Relaxed structures from a DFT study of these cases:
- MoCl5 adsorbed on a full inhibitor layer of HCOOH (bound by HCOOH → CHO2* + ½ H2; 5.6 per nm²) on bare TiN(100)
- the reaction [CHO2]* + MoCl5 → Cl* + [CHO2]MoCl4* at a full inhibitor layer of HCOOH (bound by HCOOH → CHO2* + ½ H2; 5.6 per nm²) on bare TiN(100)
- the reaction MoCl5 → MoCl4* + Cl* at a full inhibitor layer of HCOOH (bound by HCOOH → CHO2* + ½ H2; 5.6 per nm²) on bare TiN(100)
- MoCl5 adsorbed on a full inhibitor layer of HCOOH (bound by HCOOH → CHO2* + ½ H2; 5.6 per nm²), less one molecule per cell, on bare TiN(100)

They can include metastable forms and reference structures, such as a clean host or a free molecule. Learned potentials proposed many of the starting structures, and made any amorphous part.

A slab (C10H10N80O20Ti80), relaxed in r2SCAN+rVV10 with the first 80 atoms held:
200
Lattice="13.3585 0 0 0 13.3585 0 0 0 25" pbc="T T F"
N 0 0 6
N 6.679 0 6
Ti 4.676 0.668 6
Ti 11.355 0.668 6
N 2.672 1.336 6
N 9.351 1.336 6
Ti 0.668 2.004 6
Ti 7.347 2.004 6
N 5.343 2.672 6
N 12.023 2.672 6
Ti 3.34 3.34 6
Ti 10.019 3.34 6
N 1.336 4.008 6
N 8.015 4.008 6
Ti 6.011 4.676 6
Ti 12.691 4.676 6
N 4.008 5.343 6
N 10.687 5.343 6
Ti 2.004 6.011 6
Ti 8.683 6.011 6
N 0 6.679 6
N 6.679 6.679 6
Ti 4.676 7.347 6
Ti 11.355 7.347 6
N 2.672 8.015 6
N 9.351 8.015 6
Ti 0.668 8.683 6
Ti 7.347 8.683 6
N 5.343 9.351 6
N 12.023 9.351 6
Ti 3.34 10.019 6
Ti 10.019 10.019 6
N 1.336 10.687 6
N 8.015 10.687 6
Ti 6.011 11.355 6
Ti 12.691 11.355 6
N 4.008 12.023 6
N 10.687 12.023 6
Ti 2.004 12.691 6
Ti 8.683 12.691 6
Ti 0 0 8.112
Ti 6.679 0 8.112
N 4.676 0.668 8.112
N 11.355 0.668 8.112
Ti 2.672 1.336 8.112
Ti 9.351 1.336 8.112
N 0.668 2.004 8.112
N 7.347 2.004 8.112
Ti 5.343 2.672 8.112
Ti 12.023 2.672 8.112
N 3.34 3.34 8.112
N 10.019 3.34 8.112
Ti 1.336 4.008 8.112
Ti 8.015 4.008 8.112
N 6.011 4.676 8.112
N 12.691 4.676 8.112
Ti 4.008 5.343 8.112
Ti 10.687 5.343 8.112
N 2.004 6.011 8.112
N 8.683 6.011 8.112
Ti 0 6.679 8.112
Ti 6.679 6.679 8.112
N 4.676 7.347 8.112
N 11.355 7.347 8.112
Ti 2.672 8.015 8.112
Ti 9.351 8.015 8.112
N 0.668 8.683 8.112
N 7.347 8.683 8.112
Ti 5.343 9.351 8.112
Ti 12.023 9.351 8.112
N 3.34 10.019 8.112
N 10.019 10.019 8.112
Ti 1.336 10.687 8.112
Ti 8.015 10.687 8.112
N 6.011 11.355 8.112
N 12.691 11.355 8.112
Ti 4.008 12.023 8.112
Ti 10.687 12.023 8.112
N 2.004 12.691 8.112
N 8.683 12.691 8.112
Ti 4.669 0.666 10.217
Ti 11.353 0.664 10.215
N 2.672 1.34 10.248
Ti 0.67 2.008 10.215
Ti 7.353 2.005 10.221
Ti 3.351 3.346 10.223
Ti 10.026 3.337 10.222
Ti 6.023 4.672 10.223
Ti 12.696 4.68 10.237
Ti 2.009 6.011 10.226
Ti 8.689 6.015 10.229
Ti 11.361 7.344 10.235
Ti 4.674 7.352 10.226
Ti 0.662 8.687 10.235
Ti 7.348 8.678 10.226
Ti 3.333 10.016 10.23
Ti 10.014 10.019 10.225
Ti 5.999 11.357 10.221
Ti 12.686 11.35 10.235
Ti 1.997 12.693 10.22
Ti 8.672 12.684 10.221
N 6.674 0.002 10.25
N 13.355 -0.001 10.251
N 9.351 1.332 10.251
N 5.349 2.67 10.253
N 12.026 2.673 10.253
N 1.341 4.01 10.256
N 8.024 4.008 10.255
N 4.016 5.346 10.255
N 10.692 5.341 10.261
N 0.005 6.679 10.264
N 6.681 6.678 10.256
N 2.668 8.016 10.259
N 9.354 8.015 10.259
N 5.342 9.352 10.257
N 12.018 9.351 10.263
N 1.331 10.689 10.262
N 8.007 10.684 10.254
N 3.999 12.022 10.253
N 10.682 12.021 10.254
N 11.348 0.66 12.246
N 0.675 2.011 12.246
N 4.646 0.662 12.284
N 7.377 2.009 12.29
N 10.04 3.308 12.292
N 3.382 3.351 12.287
N 6.039 4.649 12.292
N 2.027 5.988 12.291
N 8.678 6.031 12.3
N 11.37 7.321 12.303
N 4.667 7.369 12.298
N 0.654 8.71 12.303
N 7.356 8.662 12.299
N 3.345 10 12.303
N 9.996 10.042 12.289
N 5.984 11.38 12.288
N 1.984 12.722 12.287
N 8.643 12.678 12.284
Ti 6.659 0.003 12.356
Ti 13.348 0.002 12.355
Ti 9.353 1.32 12.356
Ti 2.67 1.35 12.353
Ti 5.363 2.666 12.363
Ti 12.034 2.67 12.359
Ti 1.353 4.007 12.366
Ti 8.038 4.004 12.366
N 12.702 4.669 12.369
Ti 4.032 5.341 12.364
Ti 10.698 5.334 12.378
Ti 0.007 6.67 12.381
Ti 6.683 6.677 12.367
Ti 2.67 8.016 12.372
Ti 9.353 8.014 12.372
Ti 5.34 9.354 12.368
Ti 12.016 9.36 12.381
Ti 1.325 10.698 12.38
Ti 7.991 10.69 12.362
N 12.68 11.361 12.367
Ti 3.986 12.027 12.363
Ti 10.671 12.022 12.363
O 6.476 0.295 14.381
O 13.204 0.325 14.379
O 9.45 0.976 14.387
O 2.566 1.682 14.382
O 5.52 2.338 14.391
O 12.184 2.335 14.385
O 1.594 3.716 14.391
O 8.352 4.15 14.39
O 10.361 5.172 14.394
O 4.356 5.483 14.39
O 6.36 6.516 14.39
O 0.345 6.837 14.397
O 2.358 7.852 14.391
O 9.662 8.189 14.392
O 11.675 9.202 14.396
O 5.657 9.535 14.391
O 7.663 10.565 14.388
O 1.654 10.892 14.399
O 3.665 11.913 14.388
O 10.429 12.304 14.386
C 5.978 1.304 14.944
C 12.697 1.33 14.939
C 2.147 2.73 14.94
C 5.357 6.001 14.949
C 6.653 10.065 14.948
C 9.866 13.283 14.94
C 9.35 4.674 14.951
C 1.352 7.345 14.953
C 10.666 8.701 14.953
C 2.652 11.421 14.952
H 5.939 1.277 16.042
H 12.706 1.329 16.04
H 2.27 2.784 16.032
H 9.337 4.698 16.049
H 5.357 6.004 16.048
H 6.64 10.094 16.047
H 9.733 13.216 16.03
H 1.354 7.345 16.052
H 10.659 8.711 16.052
H 2.639 11.46 16.05

A slab (C10Cl5H10MoN80O20Ti80, net moment 2 μB), relaxed in r2SCAN+rVV10 with the first 80 atoms held:
206
Lattice="13.3585 0 0 0 13.3585 0 0 0 27.5" pbc="T T F"
N 0 0 6
N 6.679 0 6
Ti 4.676 0.668 6
Ti 11.355 0.668 6
N 2.672 1.336 6
N 9.351 1.336 6
Ti 0.668 2.004 6
Ti 7.347 2.004 6
N 5.343 2.672 6
N 12.023 2.672 6
Ti 3.34 3.34 6
Ti 10.019 3.34 6
N 1.336 4.008 6
N 8.015 4.008 6
Ti 6.011 4.676 6
Ti 12.691 4.676 6
N 4.008 5.343 6
N 10.687 5.343 6
Ti 2.004 6.011 6
Ti 8.683 6.011 6
N 0 6.679 6
N 6.679 6.679 6
Ti 4.676 7.347 6
Ti 11.355 7.347 6
N 2.672 8.015 6
N 9.351 8.015 6
Ti 0.668 8.683 6
Ti 7.347 8.683 6
N 5.343 9.351 6
N 12.023 9.351 6
Ti 3.34 10.019 6
Ti 10.019 10.019 6
N 1.336 10.687 6
N 8.015 10.687 6
Ti 6.011 11.355 6
Ti 12.691 11.355 6
N 4.008 12.023 6
N 10.687 12.023 6
Ti 2.004 12.691 6
Ti 8.683 12.691 6
Ti 0 0 8.112
Ti 6.679 0 8.112
N 4.676 0.668 8.112
N 11.355 0.668 8.112
Ti 2.672 1.336 8.112
Ti 9.351 1.336 8.112
N 0.668 2.004 8.112
N 7.347 2.004 8.112
Ti 5.343 2.672 8.112
Ti 12.023 2.672 8.112
N 3.34 3.34 8.112
N 10.019 3.34 8.112
Ti 1.336 4.008 8.112
Ti 8.015 4.008 8.112
N 6.011 4.676 8.112
N 12.691 4.676 8.112
Ti 4.008 5.343 8.112
Ti 10.687 5.343 8.112
N 2.004 6.011 8.112
N 8.683 6.011 8.112
Ti 0 6.679 8.112
Ti 6.679 6.679 8.112
N 4.676 7.347 8.112
N 11.355 7.347 8.112
Ti 2.672 8.015 8.112
Ti 9.351 8.015 8.112
N 0.668 8.683 8.112
N 7.347 8.683 8.112
Ti 5.343 9.351 8.112
Ti 12.023 9.351 8.112
N 3.34 10.019 8.112
N 10.019 10.019 8.112
Ti 1.336 10.687 8.112
Ti 8.015 10.687 8.112
N 6.011 11.355 8.112
N 12.691 11.355 8.112
Ti 4.008 12.023 8.112
Ti 10.687 12.023 8.112
N 2.004 12.691 8.112
N 8.683 12.691 8.112
Ti 4.669 0.667 10.213
Ti 11.344 0.652 10.229
N 2.67 1.34 10.248
Ti 0.664 2.008 10.214
Ti 7.354 2.004 10.222
Ti 3.348 3.346 10.219
Ti 10.029 3.338 10.22
Ti 6.021 4.674 10.218
Ti 12.696 4.678 10.233
Ti 2.009 6.009 10.223
Ti 8.688 6.014 10.224
Ti 11.36 7.342 10.228
Ti 4.674 7.354 10.224
Ti 0.665 8.687 10.232
Ti 7.349 8.682 10.225
Ti 3.338 10.015 10.223
Ti 10.018 10.03 10.229
Ti 6.005 11.359 10.22
Ti 12.679 11.353 10.227
Ti 1.995 12.691 10.218
Ti 8.684 12.681 10.224
N 6.678 0.002 10.256
N 13.353 -0.001 10.253
N 9.35 1.332 10.258
N 5.349 2.671 10.251
N 12.024 2.668 10.259
N 1.339 4.008 10.255
N 8.023 4.009 10.254
N 4.016 5.347 10.254
N 10.691 5.342 10.258
N 0.006 6.678 10.262
N 6.68 6.68 10.256
N 2.668 8.015 10.258
N 9.355 8.017 10.261
N 12.02 9.349 10.264
N 5.344 9.353 10.259
N 1.331 10.688 10.263
N 8.009 10.686 10.263
N 4 12.022 10.254
N 10.683 12.02 10.264
N 0.672 2.012 12.238
N 11.337 0.649 12.271
N 4.639 0.663 12.266
N 7.362 2.017 12.278
N 10.042 3.326 12.267
N 3.379 3.353 12.279
N 6.036 4.65 12.287
N 2.028 5.985 12.285
N 8.677 6.037 12.293
N 11.37 7.313 12.284
N 4.666 7.371 12.293
N 0.656 8.708 12.3
N 7.357 8.66 12.295
N 3.346 9.999 12.293
N 10 10.032 12.272
N 5.986 11.382 12.281
N 12.693 11.352 12.333
N 1.984 12.721 12.283
N 8.656 12.687 12.316
Ti 6.659 0.003 12.374
Ti 13.353 0.001 12.367
Ti 9.341 1.331 12.368
Ti 2.671 1.35 12.356
Ti 5.364 2.673 12.37
Ti 12.032 2.669 12.378
Ti 1.349 4.006 12.371
Ti 8.033 4.015 12.364
N 12.701 4.665 12.371
Ti 4.028 5.339 12.367
Ti 10.702 5.334 12.376
Ti 0.011 6.663 12.382
Ti 6.68 6.681 12.371
Ti 2.67 8.016 12.375
Ti 9.349 8.009 12.382
Ti 12.028 9.345 12.383
Ti 5.337 9.354 12.384
Ti 1.332 10.694 12.389
Ti 7.995 10.693 12.393
Ti 3.985 12.029 12.371
Ti 10.671 12.016 12.499
O 6.393 0.295 14.334
O 13.257 0.34 14.354
O 9.321 1.44 14.37
O 2.567 1.685 14.367
O 5.487 2.347 14.374
O 12.158 2.299 14.383
O 1.586 3.709 14.38
O 8.342 4.195 14.382
O 10.363 5.188 14.384
O 4.355 5.482 14.379
O 6.358 6.511 14.38
O 0.354 6.819 14.384
O 2.357 7.844 14.381
O 9.67 8.188 14.376
O 11.726 9.095 14.365
O 5.639 9.524 14.377
O 7.64 10.542 14.371
O 1.668 10.871 14.384
O 3.665 11.904 14.369
Cl 10.642 11.963 14.754
C 5.896 1.287 14.928
C 12.673 1.288 14.94
C 2.139 2.724 14.936
C 9.34 4.719 14.946
C 5.358 5.993 14.945
C 1.354 7.333 14.949
C 10.698 8.657 14.942
C 2.667 11.393 14.947
C 6.638 10.045 14.953
C 9.315 1.338 15.6
H 5.818 1.211 16.018
H 12.602 1.227 16.034
H 2.248 2.77 16.027
H 9.317 4.768 16.043
H 5.362 5.987 16.042
H 1.355 7.336 16.046
H 10.692 8.683 16.037
H 6.634 10.078 16.047
H 2.671 11.408 16.043
O 8.498 0.564 16.212
H 9.998 1.947 16.203
Cl 6.302 12.387 17.56
Cl 9.118 10.637 17.867
Mo 8.624 12.843 17.866
Cl 10.92 0.144 17.966
Cl 8.259 0.393 19.883

A slab (C10Cl5H10MoN80O20Ti80, net moment 2 μB), relaxed in r2SCAN+rVV10 with the first 80 atoms held:
206
Lattice="13.3585 0 0 0 13.3585 0 0 0 27.5" pbc="T T F"
N 0 0 6
N 6.679 0 6
Ti 4.676 0.668 6
Ti 11.355 0.668 6
N 2.672 1.336 6
N 9.351 1.336 6
Ti 0.668 2.004 6
Ti 7.347 2.004 6
N 5.343 2.672 6
N 12.023 2.672 6
Ti 3.34 3.34 6
Ti 10.019 3.34 6
N 1.336 4.008 6
N 8.015 4.008 6
Ti 6.011 4.676 6
Ti 12.691 4.676 6
N 4.008 5.343 6
N 10.687 5.343 6
Ti 2.004 6.011 6
Ti 8.683 6.011 6
N 0 6.679 6
N 6.679 6.679 6
Ti 4.676 7.347 6
Ti 11.355 7.347 6
N 2.672 8.015 6
N 9.351 8.015 6
Ti 0.668 8.683 6
Ti 7.347 8.683 6
N 5.343 9.351 6
N 12.023 9.351 6
Ti 3.34 10.019 6
Ti 10.019 10.019 6
N 1.336 10.687 6
N 8.015 10.687 6
Ti 6.011 11.355 6
Ti 12.691 11.355 6
N 4.008 12.023 6
N 10.687 12.023 6
Ti 2.004 12.691 6
Ti 8.683 12.691 6
Ti 0 0 8.112
Ti 6.679 0 8.112
N 4.676 0.668 8.112
N 11.355 0.668 8.112
Ti 2.672 1.336 8.112
Ti 9.351 1.336 8.112
N 0.668 2.004 8.112
N 7.347 2.004 8.112
Ti 5.343 2.672 8.112
Ti 12.023 2.672 8.112
N 3.34 3.34 8.112
N 10.019 3.34 8.112
Ti 1.336 4.008 8.112
Ti 8.015 4.008 8.112
N 6.011 4.676 8.112
N 12.691 4.676 8.112
Ti 4.008 5.343 8.112
Ti 10.687 5.343 8.112
N 2.004 6.011 8.112
N 8.683 6.011 8.112
Ti 0 6.679 8.112
Ti 6.679 6.679 8.112
N 4.676 7.347 8.112
N 11.355 7.347 8.112
Ti 2.672 8.015 8.112
Ti 9.351 8.015 8.112
N 0.668 8.683 8.112
N 7.347 8.683 8.112
Ti 5.343 9.351 8.112
Ti 12.023 9.351 8.112
N 3.34 10.019 8.112
N 10.019 10.019 8.112
Ti 1.336 10.687 8.112
Ti 8.015 10.687 8.112
N 6.011 11.355 8.112
N 12.691 11.355 8.112
Ti 4.008 12.023 8.112
Ti 10.687 12.023 8.112
N 2.004 12.691 8.112
N 8.683 12.691 8.112
Ti 4.669 0.666 10.216
Ti 11.342 0.653 10.226
N 2.67 1.34 10.249
Ti 0.665 2.006 10.213
Ti 7.357 2.002 10.217
N 5.349 2.67 10.249
Ti 3.346 3.347 10.217
Ti 10.027 3.337 10.213
Ti 6.02 4.675 10.215
Ti 12.696 4.678 10.231
Ti 2.01 6.01 10.221
Ti 8.688 6.015 10.222
Ti 11.36 7.341 10.227
Ti 4.674 7.354 10.223
Ti 0.664 8.687 10.232
Ti 7.35 8.682 10.226
Ti 3.337 10.016 10.225
Ti 10.018 10.03 10.229
Ti 6.004 11.361 10.224
Ti 12.68 11.354 10.23
Ti 1.995 12.692 10.219
Ti 8.684 12.683 10.229
N 6.677 0.002 10.258
N 13.353 -0.001 10.257
N 9.35 1.331 10.257
N 12.025 2.669 10.257
N 1.339 4.008 10.255
N 8.022 4.009 10.252
N 4.016 5.347 10.254
N 10.691 5.341 10.261
N 0.006 6.678 10.261
N 6.68 6.681 10.256
N 2.669 8.015 10.258
N 9.355 8.018 10.261
N 12.02 9.349 10.264
N 5.344 9.354 10.257
N 1.331 10.689 10.262
N 8.008 10.687 10.264
N 4 12.023 10.255
N 10.683 12.019 10.267
N 0.672 2.012 12.237
N 11.336 0.649 12.266
N 4.642 0.664 12.279
N 7.362 2.018 12.269
N 10.041 3.326 12.251
N 3.378 3.354 12.278
N 6.036 4.652 12.28
N 2.029 5.986 12.284
N 8.678 6.037 12.289
N 11.369 7.309 12.284
N 4.666 7.37 12.294
N 0.657 8.706 12.3
N 7.357 8.663 12.299
N 3.345 10 12.296
N 10.001 10.031 12.277
N 5.985 11.385 12.289
N 12.694 11.352 12.336
N 1.983 12.722 12.286
N 8.659 12.688 12.321
Ti 6.655 0.012 12.368
Ti 13.354 0.005 12.372
Ti 2.671 1.349 12.356
Ti 9.349 1.326 12.411
Ti 5.356 2.675 12.357
Ti 12.031 2.676 12.372
Ti 1.353 4.004 12.369
Ti 8.027 4.012 12.366
N 12.7 4.666 12.366
Ti 4.028 5.344 12.367
Ti 10.697 5.336 12.39
Ti 0.011 6.662 12.38
Ti 6.681 6.682 12.371
Ti 2.669 8.016 12.375
Ti 9.349 8.011 12.379
Ti 12.027 9.343 12.38
Ti 5.337 9.354 12.373
Ti 1.33 10.694 12.383
Ti 7.993 10.69 12.384
Ti 3.986 12.029 12.369
Ti 10.676 12.011 12.491
O 9.345 1.446 14.329
O 6.436 0.338 14.376
O 13.233 0.355 14.365
O 2.567 1.685 14.37
O 12.155 2.324 14.366
O 5.49 2.378 14.37
O 1.586 3.709 14.379
O 8.329 4.172 14.354
O 10.358 5.136 14.379
O 4.366 5.465 14.379
O 6.365 6.5 14.378
O 0.356 6.813 14.383
O 2.358 7.841 14.383
O 9.674 8.173 14.376
O 11.735 9.073 14.368
O 5.634 9.522 14.384
O 7.635 10.55 14.383
O 1.658 10.876 14.385
O 3.661 11.902 14.38
Cl 10.67 11.94 14.772
C 5.935 1.349 14.942
C 12.639 1.309 14.934
C 2.136 2.724 14.936
C 9.345 4.635 14.941
C 5.378 5.96 14.945
C 1.356 7.324 14.948
C 10.712 8.62 14.94
C 2.654 11.399 14.948
C 6.629 10.051 14.95
C 9.006 1.09 15.498
H 8.609 0.081 15.633
H 5.896 1.33 16.039
H 12.54 1.259 16.026
H 2.241 2.771 16.029
H 9.341 4.596 16.035
H 5.403 5.915 16.041
H 1.359 7.319 16.046
H 10.721 8.608 16.037
H 6.618 10.08 16.047
H 2.646 11.42 16.046
O 9.111 1.868 16.464
Cl 7.473 13.136 18.003
Cl 7.494 3.645 18.134
Mo 8.574 1.689 18.559
Cl 10.819 1.635 18.841
Cl 8.036 1.608 20.782

A slab (C10H10N80O20Ti80), relaxed in r2SCAN+rVV10 with the first 80 atoms held:
200
Lattice="13.3585 0 0 0 13.3585 0 0 0 25" pbc="T T F"
N 0 0 6
N 6.679 0 6
Ti 4.676 0.668 6
Ti 11.355 0.668 6
N 2.672 1.336 6
N 9.351 1.336 6
Ti 0.668 2.004 6
Ti 7.347 2.004 6
N 5.343 2.672 6
N 12.023 2.672 6
Ti 3.34 3.34 6
Ti 10.019 3.34 6
N 1.336 4.008 6
N 8.015 4.008 6
Ti 6.011 4.676 6
Ti 12.691 4.676 6
N 4.008 5.343 6
N 10.687 5.343 6
Ti 2.004 6.011 6
Ti 8.683 6.011 6
N 0 6.679 6
N 6.679 6.679 6
Ti 4.676 7.347 6
Ti 11.355 7.347 6
N 2.672 8.015 6
N 9.351 8.015 6
Ti 0.668 8.683 6
Ti 7.347 8.683 6
N 5.343 9.351 6
N 12.023 9.351 6
Ti 3.34 10.019 6
Ti 10.019 10.019 6
N 1.336 10.687 6
N 8.015 10.687 6
Ti 6.011 11.355 6
Ti 12.691 11.355 6
N 4.008 12.023 6
N 10.687 12.023 6
Ti 2.004 12.691 6
Ti 8.683 12.691 6
Ti 0 0 8.112
Ti 6.679 0 8.112
N 4.676 0.668 8.112
N 11.355 0.668 8.112
Ti 2.672 1.336 8.112
Ti 9.351 1.336 8.112
N 0.668 2.004 8.112
N 7.347 2.004 8.112
Ti 5.343 2.672 8.112
Ti 12.023 2.672 8.112
N 3.34 3.34 8.112
N 10.019 3.34 8.112
Ti 1.336 4.008 8.112
Ti 8.015 4.008 8.112
N 6.011 4.676 8.112
N 12.691 4.676 8.112
Ti 4.008 5.343 8.112
Ti 10.687 5.343 8.112
N 2.004 6.011 8.112
N 8.683 6.011 8.112
Ti 0 6.679 8.112
Ti 6.679 6.679 8.112
N 4.676 7.347 8.112
N 11.355 7.347 8.112
Ti 2.672 8.015 8.112
Ti 9.351 8.015 8.112
N 0.668 8.683 8.112
N 7.347 8.683 8.112
Ti 5.343 9.351 8.112
Ti 12.023 9.351 8.112
N 3.34 10.019 8.112
N 10.019 10.019 8.112
Ti 1.336 10.687 8.112
Ti 8.015 10.687 8.112
N 6.011 11.355 8.112
N 12.691 11.355 8.112
Ti 4.008 12.023 8.112
Ti 10.687 12.023 8.112
N 2.004 12.691 8.112
N 8.683 12.691 8.112
Ti 4.674 0.667 10.225
Ti 11.349 0.687 10.21
Ti 0.669 2.003 10.216
Ti 7.361 2.003 10.217
Ti 3.347 3.346 10.221
Ti 10.02 3.331 10.218
Ti 6.02 4.671 10.219
Ti 12.693 4.675 10.237
Ti 2.009 6.011 10.226
Ti 8.691 6.02 10.23
Ti 11.365 7.344 10.232
Ti 4.675 7.353 10.227
Ti 0.662 8.685 10.234
Ti 7.347 8.681 10.226
Ti 3.331 10.018 10.232
Ti 10.005 9.999 10.218
Ti 12.706 11.345 10.231
Ti 6.003 11.356 10.225
N 10.682 12.02 10.233
Ti 1.998 12.696 10.221
Ti 8.66 12.701 10.226
N 6.671 0.003 10.255
N 13.352 -0.001 10.256
N 2.673 1.34 10.253
N 9.35 1.332 10.252
N 5.349 2.669 10.254
N 12.027 2.677 10.251
N 1.339 4.009 10.256
N 8.023 4.011 10.252
N 4.016 5.346 10.254
N 10.691 5.34 10.265
N 0.005 6.677 10.264
N 6.681 6.678 10.257
N 2.669 8.016 10.26
N 9.354 8.01 10.256
N 5.342 9.354 10.259
N 12.019 9.351 10.261
N 1.336 10.688 10.261
N 8.009 10.689 10.256
N 4 12.023 10.258
N 0.669 2.005 12.249
Ti 10.678 12.016 12.209
N 11.332 0.647 12.258
N 4.644 0.663 12.294
N 7.373 2.014 12.267
N 10.037 3.315 12.267
N 3.38 3.351 12.286
N 6.037 4.651 12.285
N 2.026 5.987 12.289
N 8.678 6.032 12.298
N 11.37 7.32 12.303
N 4.667 7.37 12.298
N 0.653 8.71 12.301
N 7.358 8.664 12.299
N 3.346 9.999 12.302
N 9.999 10.045 12.293
N 5.989 11.384 12.293
N 1.978 12.723 12.293
N 8.677 12.682 12.338
Ti 6.664 0.005 12.365
Ti 13.345 0.002 12.367
Ti 2.667 1.347 12.361
Ti 5.354 2.67 12.365
Ti 12.028 2.668 12.36
Ti 1.351 4.007 12.366
Ti 8.031 4.008 12.363
N 12.7 4.67 12.368
Ti 4.031 5.342 12.365
Ti 10.697 5.338 12.389
Ti 0.008 6.668 12.383
Ti 6.684 6.68 12.37
Ti 2.671 8.017 12.374
Ti 9.355 8.019 12.37
Ti 5.342 9.356 12.372
Ti 12.016 9.357 12.378
Ti 1.322 10.698 12.382
Ti 7.999 10.687 12.368
N 12.673 11.36 12.365
Ti 3.987 12.027 12.371
Ti 9.353 1.32 12.477
O 6.51 0.342 14.381
O 13.1 0.295 14.39
O 9.385 1.275 14.366
O 2.547 1.685 14.385
O 12.168 2.344 14.373
O 5.554 2.38 14.38
O 1.582 3.721 14.383
O 8.34 4.137 14.368
O 10.368 5.112 14.391
O 4.361 5.468 14.385
O 6.364 6.5 14.387
O 0.345 6.833 14.394
O 2.359 7.843 14.39
O 9.672 8.16 14.392
O 11.668 9.207 14.4
O 5.672 9.528 14.393
O 7.683 10.545 14.39
O 1.657 10.866 14.395
O 3.668 11.884 14.389
C 12.584 1.305 14.943
C 6.065 1.377 14.945
C 2.123 2.733 14.942
C 9.369 4.579 14.944
C 5.37 5.969 14.947
C 1.354 7.332 14.953
C 10.675 8.668 14.957
C 6.675 10.04 14.954
C 2.668 11.366 14.953
H 9.175 12.758 15.113
C 9.236 0.471 15.394
H 12.488 1.272 16.037
H 6.14 1.409 16.04
H 2.228 2.785 16.035
H 9.396 4.492 16.037
H 5.384 5.94 16.045
H 1.36 7.324 16.052
H 10.682 8.647 16.055
H 6.673 10.053 16.052
H 2.678 11.351 16.051
O 9.17 0.836 16.543
